Relaxed structures: Cmcm Gd3NbO7(111) on Immm CsS(011)

1 cell of Gd3NbO7(111) on 2 of CsS(011), with [1-10] along [11-1]; the film is strained by −2.2% and −2.9% in the plane and +2.1% along its normal. The learned potential PET-MAD placed the film on the substrate, for up to three pairs of terminations. DFT then relaxed up to 6 Å on each side of the interface, with the rest of the substrate held and the rest of the film rigid, and the same atoms of each slab alone.

The interface (16 Cs, 24 Gd, 8 Nb, 56 O and 16 S atoms), relaxed in r2SCAN+rVV10:
120
Lattice="2.5659 5.7597 0 -7.6976 5.7597 0 0 0 53.76" pbc="T T F"
Cs -0.004 2.55 6.556
Cs -2.57 8.31 6.556
S -5.139 6.061 7.059
S -0.007 6.061 7.059
S -5.139 7.394 8.705
S -0.007 7.394 8.705
Cs -2.573 5.11 9.207
Cs -5.139 10.87 9.207
Cs -5.132 7.229 12.202
Cs 0 7.229 12.202
S -2.566 4.945 12.722
S -5.132 10.705 12.722
S 0 0.525 14.346
S -2.566 6.285 14.346
Cs -5.132 4.001 14.866
Cs 0 4.001 14.866
Cs 0 0.376 17.857
Cs -2.566 6.135 17.857
S -5.132 3.851 18.377
S 0 3.851 18.377
S -5.132 5.191 20.001
S 0 5.191 20.001
Cs -2.566 2.907 20.521
Cs -5.132 8.667 20.521
Cs -5.151 4.953 23.443
Cs 0 4.97 23.565
S -2.549 2.619 23.977
S -5.168 8.401 24.028
S -2.624 4.042 25.513
S -5.094 9.848 25.554
Cs -2.656 7.388 26.076
Cs -0.053 1.665 26.232
O 0.468 5.202 27.833
Gd -2.39 3.559 28.279
O -1.19 7.507 28.457
Gd -5.251 9.633 28.455
O -3.906 7.904 28.642
O -6.52 8.043 28.843
O -4.052 4.476 29.185
Nb -0.103 6.2 29.309
O -1.391 1.882 29.402
Gd -5.172 6.354 29.644
O -1.344 4.655 29.878
O 1.274 5.004 30.344
Gd -2.448 8.416 30.266
O -3.95 10.136 30.378
Gd 0.102 2.992 30.695
O -0.907 6.853 31.138
O -3.815 6.824 31.284
O -6.761 6.774 31.381
Nb -5.144 10.857 31.823
Gd -2.4 5.186 31.943
O -5.91 9.172 32.384
O -1.169 3.33 32.488
O -4.231 3.443 32.479
Gd -5.14 7.162 33.081
Gd -0.068 7.574 33.146
O 1.44 5.878 33.215
O -6.37 5.118 33.377
O -1.23 5.798 33.702
O -3.867 5.495 34.071
Gd 0.106 3.948 34.258
Nb -5.035 3.953 34.255
O -3.624 8.161 34.459
O -6.26 7.862 34.82
O -1.152 8.501 35.143
O -1.25 2.042 35.287
Gd -7.495 6.133 35.303
Gd -2.355 6.463 35.468
O -5.871 4.565 35.949
O 1.37 4.567 36.086
O -1.631 4.492 36.172
Nb -2.446 2.798 36.667
Gd -5.003 8.556 36.67
O -0.686 6.86 37.18
O -3.686 6.782 37.257
O -6.711 6.785 37.395
Gd 0.042 4.887 37.877
Gd -5.085 5.218 38.038
O -3.628 3.551 38.06
O -1.163 2.854 38.2
O -3.75 9.246 38.525
O 1.311 3.184 38.894
Nb 0.143 1.642 39.078
Gd -2.414 7.396 39.081
O 1.553 5.849 39.281
O -1.083 5.551 39.643
O -6.239 6.189 39.966
Gd -2.318 3.821 40.126
O -3.771 5.49 40.11
Gd -4.876 9.911 40.291
O -0.694 2.253 40.772
O -1.151 8.015 40.909
O -4.151 7.94 40.995
Nb -4.944 6.252 41.454
Gd 0.11 6.19 41.558
O 1.418 4.437 41.992
O -5.836 4.576 42.01
O -1.523 4.546 42.206
Gd -2.458 8.328 42.662
Gd -0.049 2.894 42.825
O -6.153 7.075 42.796
O -3.661 6.319 42.964
O -1.13 1.104 43.49
Gd -4.855 10.874 43.715
O -1.169 6.669 43.761
O -3.594 3.669 43.925
Nb -2.376 5.172 43.98
O -3.643 8.934 44.408
Gd -4.965 7.257 44.719
O 1.478 3.403 44.769
O -1.175 3.781 44.841
O -6.285 5.768 45.442
Gd 0.196 7.525 45.45
O -3.332 5.795 45.506
Gd -4.826 4.096 45.821
Nb 0.257 3.954 46.114
O 0.544 5.682 46.6
O -1.217 8.337 46.679
O -0.17 2.72 47.285

The strained slab of Cmcm Gd3NbO7(111) alone (24 Gd, 8 Nb and 56 O atoms), relaxed in r2SCAN+rVV10:
88
Lattice="2.5659 5.7597 0 -7.6976 5.7597 0 0 0 33.6" pbc="T T F"
O 0.083 4.933 7.109
Gd -2.181 3.576 7.503
O -1.125 7.52 7.6
Gd -5.292 9.644 7.727
O -3.91 7.99 7.804
O -6.494 8.042 8.123
O -3.965 4.483 8.28
Nb -0.17 6.198 8.518
O -1.365 1.812 8.603
Gd -5.111 6.367 8.787
O -1.393 4.604 9.217
Gd -2.413 8.457 9.375
O 1.279 4.996 9.514
O -3.933 10.151 9.55
Gd 0.103 2.972 9.934
O -0.923 6.858 10.293
O -3.797 6.849 10.455
O -6.735 6.757 10.585
Nb -5.137 10.87 11.008
Gd -2.435 5.179 11.173
O -5.908 9.181 11.579
O -1.174 3.324 11.724
O -4.219 3.452 11.666
Gd -5.129 7.171 12.265
Gd -0.077 7.578 12.335
O 1.445 5.895 12.386
O -6.367 5.114 12.571
O -1.224 5.802 12.898
O -3.861 5.499 13.267
Nb -5.029 3.957 13.451
Gd 0.112 3.952 13.453
O -3.619 8.165 13.654
O -6.255 7.866 14.016
O -1.147 8.505 14.339
O -1.245 2.046 14.482
Gd -7.489 6.137 14.498
Gd -2.35 6.467 14.664
O -5.866 4.569 15.145
O 1.375 4.571 15.282
O -1.625 4.496 15.368
Nb -2.44 2.802 15.863
Gd -4.998 8.56 15.866
O -0.681 6.864 16.376
O -3.68 6.785 16.453
O -6.705 6.789 16.591
Gd 0.047 4.891 17.073
Gd -5.08 5.222 17.234
O -3.623 3.555 17.256
O -1.158 2.858 17.395
O -3.745 9.25 17.721
O 1.316 3.188 18.09
Nb 0.148 1.646 18.274
Gd -2.409 7.4 18.276
O 1.559 5.853 18.477
O -1.078 5.555 18.839
O -6.234 6.193 19.162
Gd -2.312 3.825 19.322
O -3.765 5.494 19.305
Gd -4.87 9.915 19.487
O -0.689 2.257 19.968
O -1.145 8.019 20.105
O -4.146 7.944 20.191
Nb -4.939 6.255 20.649
Gd 0.116 6.194 20.754
O 1.423 4.441 21.188
O -5.83 4.58 21.206
O -1.517 4.55 21.402
Gd -2.453 8.332 21.857
Gd -0.043 2.898 22.021
O -6.147 7.079 21.992
O -3.655 6.323 22.16
O -1.124 1.108 22.686
Gd -4.85 10.878 22.91
O -1.164 6.673 22.957
O -3.588 3.673 23.121
Nb -2.371 5.176 23.176
O -3.638 8.938 23.604
Gd -4.96 7.261 23.915
O 1.483 3.406 23.965
O -1.17 3.785 24.036
Gd -2.365 1.769 24.645
O -6.279 5.771 24.638
O -3.327 5.799 24.701
Gd -4.821 4.099 25.017
Nb 0.262 3.958 25.31
O 0.549 5.686 25.796
O -1.212 8.341 25.874
O -0.164 2.724 26.48

The interface (16 Cs, 24 Gd, 8 Nb, 56 O and 16 S atoms), relaxed in r2SCAN+rVV10:
120
Lattice="2.5659 5.7597 0 -7.6976 5.7597 0 0 0 53.76" pbc="T T F"
Cs -0.004 2.55 6.906
Cs -2.57 8.31 6.906
S -5.139 6.061 7.409
S -0.007 6.061 7.409
S -5.139 7.394 9.055
S -0.007 7.394 9.055
Cs -2.573 5.11 9.557
Cs -5.139 10.87 9.557
Cs -5.132 7.229 12.552
Cs 0 7.229 12.552
S -2.566 4.945 13.072
S -5.132 10.705 13.072
S 0 0.525 14.696
S -2.566 6.285 14.696
Cs -5.132 4.001 15.216
Cs 0 4.001 15.216
Cs 0 0.376 18.207
Cs -2.566 6.135 18.207
S -5.132 3.851 18.727
S 0 3.851 18.727
S -5.132 5.191 20.351
S 0 5.191 20.351
Cs -2.566 2.907 20.871
Cs -5.132 8.667 20.871
Cs -5.282 5.027 23.769
Cs 0.025 4.981 23.976
S -5.052 8.379 24.309
S -2.72 2.748 24.379
S -2.703 4.222 25.858
S -5.149 9.702 25.957
Cs -0.019 1.652 26.368
Cs -2.509 7.527 26.465
O -1.264 5.405 27.951
O -2.224 2.19 28.307
O 1.991 5.554 28.299
Nb -2.341 4.002 28.445
Gd -4.967 9.46 28.855
O -3.475 7.723 29.24
O -6.528 7.824 29.282
Gd 0.301 6.013 29.493
O -3.651 4.414 29.723
O -1.081 3.96 30.054
Gd -4.922 6.321 30.057
O -3.597 10.31 30.401
Nb 0.194 2.698 30.829
O 1.426 4.206 30.822
Gd -2.401 8.435 31.068
O -0.929 1.178 31.207
O -0.958 6.72 31.35
O -6.146 7.287 31.851
Gd -2.078 4.916 31.985
O -3.685 6.51 31.963
Gd -4.787 11.001 32.159
O -0.542 3.305 32.634
O -3.549 3.393 32.777
O -3.97 8.976 32.82
Gd 0.351 7.376 33.28
Nb -4.89 7.33 33.363
O -5.656 5.632 33.858
O 1.608 5.553 33.934
O -1.417 5.556 34.072
Gd -2.362 9.418 34.554
Gd 0.208 3.99 34.715
O -6.032 8.082 34.738
O -3.567 7.385 34.877
O -1.022 2.257 35.202
O -1.093 7.715 35.571
Gd -7.384 6.168 35.758
Nb -2.261 6.172 35.755
O -3.416 4.62 35.959
O -3.487 10.082 36.32
O -0.945 4.96 36.643
O 1.523 4.261 36.787
Gd -4.722 8.352 36.803
Gd -2.148 2.923 36.968
O -3.098 6.784 37.449
O -6.12 6.786 37.586
O 1.142 6.711 37.672
Gd -4.796 5.015 38.17
Nb 0.327 5.017 38.167
O -0.479 3.32 38.681
O -3.479 3.241 38.757
O -3.938 9.004 38.895
Gd 0.249 1.347 39.377
Gd -2.312 7.438 39.538
O -0.855 5.771 39.56
O 1.61 5.073 39.7
O -3.543 5.705 40.025
O -6.18 5.403 40.394
Gd -2.207 3.856 40.581
Nb -4.782 9.621 40.578
O -5.937 8.068 40.781
O -0.876 2.01 41.143
O -3.466 8.408 41.466
O -0.968 7.678 41.586
Gd 0.548 6.011 41.713
Gd -4.671 6.393 41.74
O -0.909 4.48 42.287
O -3.916 4.392 42.409
O -5.586 10.133 42.359
Gd 0.319 2.622 42.863
Nb -2.091 8.446 42.974
O -3.039 6.777 43.399
O -5.982 6.753 43.516
O -1.13 0.97 43.689
Gd -2.194 4.833 44.043
O -3.357 2.817 44.424
O -3.302 9.157 44.442
Gd -4.761 10.907 44.576
O -0.759 3.188 44.897
Gd -4.648 7.195 45.161
O -0.657 5.93 45.268
Nb -1.966 1.616 45.501
O -5.79 9.119 45.607
O -3.272 5.526 45.812
O -5.852 5.61 46.123
Gd -4.481 3.938 46.202
Gd 0.243 4.3 46.426
O 1.625 6.077 46.404
O -2.584 2.689 46.928

The strained slab of Cmcm Gd3NbO7(111) alone (24 Gd, 8 Nb and 56 O atoms), relaxed in r2SCAN+rVV10:
88
Lattice="2.5659 5.7597 0 -7.6976 5.7597 0 0 0 33.6" pbc="T T F"
O -3.515 5.068 7.459
O 1.747 5.327 7.689
O -0.38 7.798 7.896
Nb -2.608 3.75 8.31
Gd -4.904 9.496 8.538
O -3.381 7.849 8.913
O -6.327 7.739 8.963
Gd 0.35 6.007 9.082
O -0.88 3.983 9.192
Gd -4.612 6.133 9.255
O -3.453 4.127 9.915
O -6.103 4.666 10.005
Nb 0.314 2.68 10.4
O 1.466 4.249 10.399
O -0.903 1.207 10.637
Gd -2.433 8.391 10.801
O -0.955 6.666 10.997
O -3.746 6.503 11.523
O -6.229 7.399 11.596
Gd -2.102 4.908 11.668
Gd -4.721 11.062 11.757
O -0.564 3.32 12.144
O -3.518 3.346 12.515
O -3.974 9.005 12.45
Gd 0.341 7.357 12.931
Nb -4.876 7.324 12.972
O -5.645 5.635 13.485
O 1.619 5.556 13.562
O -1.406 5.559 13.7
Gd -2.351 9.421 14.182
Gd 0.219 3.993 14.343
O -6.021 8.086 14.365
O -3.556 7.388 14.504
O -1.011 2.261 14.83
O -1.082 7.718 15.199
Gd -7.373 6.171 15.385
Nb -2.25 6.176 15.383
O -3.405 4.624 15.586
O -3.476 10.085 15.948
O -0.934 4.964 16.271
O 1.534 4.264 16.414
Gd -4.711 8.356 16.43
Gd -2.137 2.926 16.596
O -3.087 6.787 17.077
O -6.109 6.79 17.214
O 1.153 6.714 17.3
Gd -4.785 5.019 17.798
Nb 0.338 5.021 17.795
O -0.468 3.323 18.308
O -3.467 3.244 18.385
O -3.926 9.008 18.523
Gd 0.26 1.35 19.005
O -0.844 5.774 19.188
Gd -2.301 7.441 19.165
O 1.621 5.077 19.327
O -3.532 5.709 19.653
O -6.169 5.406 20.022
Gd -2.196 3.859 20.208
Nb -4.771 9.624 20.206
O -5.926 8.072 20.409
O -0.865 2.014 20.771
O -3.455 8.412 21.094
O -0.957 7.682 21.214
Gd 0.559 6.015 21.34
Gd -4.66 6.396 21.368
O -0.898 4.484 21.915
O -3.905 4.396 22.036
O -5.575 10.136 21.986
Gd 0.33 2.626 22.49
Nb -2.08 8.45 22.602
O -3.027 6.781 23.026
O -5.971 6.757 23.143
O -1.119 0.973 23.316
Gd -2.183 4.837 23.671
O -3.346 2.82 24.052
O -3.291 9.161 24.069
Gd -4.75 10.91 24.203
O -0.748 3.191 24.525
Gd -4.637 7.199 24.789
O -0.645 5.933 24.895
Nb -1.955 1.62 25.129
O -5.778 9.122 25.234
O -3.26 5.529 25.439
Gd -4.47 3.941 25.83
O -5.841 5.614 25.75
O 1.636 6.08 26.032
Gd 0.254 4.303 26.053
O -2.573 2.693 26.555
